Relaxed surfaces of Ca3Cu4Si4 (Immm)

Miller indices refer to the conventional cell with roughly a = 14.0 Å, b = 6.5 Å, c = 4.2 Å. A slab's termination, or an adsorbate's site, needn't be the most stable one. Unless it was free, the lattice is the bulk crystal's, which may come from another functional.

A (100) slab (6 Ca, 8 Cu and 8 Si atoms), relaxed in r2SCAN with the first 8 atoms held:
22
Lattice="4.199 0 0 0 6.6193 0 0 0 26.8864" pbc="T T F"
Ca 2.099 3.31 10.809
Ca 2.099 0 12.565
Si 0 2.127 12.565
Si 0 4.492 12.565
Ca 2.099 3.31 14.321
Cu 0 1.247 14.884
Cu 0 5.372 14.884
Si 2.099 0 15.566
Ca 0 0 7.443
Cu 2.099 2.069 8.343
Cu 2.099 4.551 8.343
Si 0 3.31 8.532
Si 2.099 0 9.476
Cu 0 1.245 10.203
Cu 0 5.374 10.203
Si 0 3.31 16.452
Cu 2.099 2.072 17.022
Cu 2.099 4.547 17.022
Ca 0 0 17.629
Si 2.099 1.134 19.301
Si 2.099 5.485 19.301
Ca 0 3.31 19.525

A (411) slab (15 Ca, 20 Cu and 20 Si atoms), relaxed in r2SCAN:
55
Lattice="7.8388 0 0 0.5791 9.8328 0 0 0 26.6597" pbc="T T F"
Si 2.306 4.227 7.902
Ca 2.383 1.163 8.133
Cu 5.313 1.488 8.244
Ca 4.26 6.516 8.163
Si 1.701 8.286 8.241
Ca 7.281 3.862 8.3
Cu 7.285 0.112 8.62
Si 4.357 3.549 8.707
Cu 7.296 7.449 8.758
Si 5.638 9.034 8.79
Cu 1.497 6.108 9.135
Cu 3.538 8.751 10.056
Si 0.121 1.722 10.264
Si 7.378 5.815 10.574
Cu 5.099 4.853 10.707
Ca 2.209 3.816 10.871
Cu 5.613 7.598 10.851
Ca 5.003 1.292 10.957
Ca 0.73 8.517 10.999
Si 3.361 6.531 11.105
Si 2.091 0.851 11.235
Cu 7.088 3.599 11.596
Cu 1.32 6.174 12.555
Si 6.297 8.947 12.831
Si 5.094 3.343 13.049
Ca 7.752 1.283 13.327
Cu 2.795 2.205 13.277
Ca 6.256 5.993 13.333
Ca 3.374 8.554 13.33
Cu 3.373 5.07 13.383
Si 1.074 3.932 13.611
Si 8.29 8.162 13.829
Cu 4.848 1.101 14.105
Cu 6.92 3.677 15.064
Si 4.078 6.424 15.424
Si 2.807 0.745 15.555
Ca 1.166 5.983 15.703
Ca 6.018 8.591 15.661
Ca 3.96 3.46 15.789
Cu 1.135 9.51 15.809
Cu 1.07 2.422 15.953
Si 6.63 1.46 16.085
Si 6.047 5.554 16.396
Cu 3.21 8.358 16.603
Cu 4.672 1.168 17.524
Si 1.11 8.075 17.87
Cu 7.291 9.659 17.902
Si 1.812 3.727 17.953
Cu 6.722 7.164 18.04
Ca 6.727 3.414 18.36
Cu 0.856 5.787 18.416
Si 5.047 8.823 18.419
Ca 1.909 0.76 18.497
Ca 3.786 6.112 18.526
Si 3.862 3.049 18.758

A (011) slab (9 Ca, 12 Cu and 12 Si atoms), relaxed in r2SCAN:
33
Lattice="7.8388 0 0 -3.9194 6.8114 0 0 0 25.6572" pbc="T T F"
Ca 3.916 4.873 7.543
Cu 4.831 2.22 8.52
Si 1.784 6.779 8.451
Cu 0.958 4.471 8.557
Si -1.191 3.741 9.216
Ca -1.134 6.804 9.305
Si 2.772 3.002 9.369
Si 7.692 0.041 9.727
Cu 0.59 2.352 10.224
Cu 4.594 4.538 10.359
Ca 5.618 1.729 11.101
Ca 1.744 5.074 11.146
Cu 2.655 2.262 11.701
Cu -1.157 4.427 11.72
Si -0.454 6.783 12.178
Ca 0.546 0 12.829
Si 4.444 3.83 12.798
Si 0.566 2.982 12.86
Si 5.464 0.029 13.479
Cu 6.168 2.385 13.937
Cu 2.356 4.549 13.956
Ca 3.266 1.738 14.511
Ca -0.607 5.083 14.556
Cu 0.417 2.273 15.299
Cu 4.42 4.459 15.433
Si -2.682 6.77 15.93
Si 2.239 3.81 16.288
Ca 6.144 0.007 16.352
Si -1.638 3.07 16.441
Cu 4.053 2.34 17.101
Cu 0.18 4.591 17.138
Si 3.227 0.032 17.206
Ca 1.094 1.938 18.114

A (121) slab (12 Ca, 16 Cu and 16 Si atoms), relaxed in r2SCAN with the first 22 atoms held:
44
Lattice="7.8585 0 0 -2.8272 9.4353 0 0 0 24.1778" pbc="T T F"
Cu 0.541 6.764 10.063
Si 1.036 9.244 10.25
Si 0.063 1.005 10.448
Ca -0.4 3.951 10.483
Cu 5.541 1.658 10.692
Ca 3.637 7.857 10.812
Cu 4.562 4.62 10.933
Ca 2.644 2.327 11.141
Si 2.181 5.273 11.177
Si -1.62 6.47 11.375
Cu -1.125 8.949 11.561
Cu 4.49 0.468 12.616
Si 4.985 2.948 12.803
Si 1.185 4.145 13.001
Ca 0.721 7.09 13.036
Cu -1.196 4.797 13.245
Ca -0.272 1.561 13.366
Cu -2.175 7.759 13.486
Ca 3.766 5.466 13.695
Si 3.303 8.412 13.73
Si 2.329 0.173 13.928
Cu 2.824 2.653 14.115
Cu -0.613 3.725 7.832
Ca 6.183 0.713 7.862
Si 4.075 7.298 7.858
Si -0.032 5.943 7.977
Ca 2.636 4.647 8.085
Cu 1.84 7.487 8.25
Ca -1.236 8.629 8.39
Si 0.992 2.08 8.46
Cu 3.396 1.697 8.632
Cu 5.59 5.705 8.798
Si 5.118 3.28 8.908
Si -1.753 6.138 15.269
Cu 5.633 3.712 15.38
Cu -0.03 7.72 15.545
Si 2.373 7.337 15.717
Ca 4.602 0.788 15.787
Cu 1.526 1.93 15.928
Ca 0.729 4.77 16.093
Si 3.398 3.475 16.201
Si 7.149 2.119 16.32
Cu 3.978 5.692 16.346
Ca 5.041 8.704 16.316
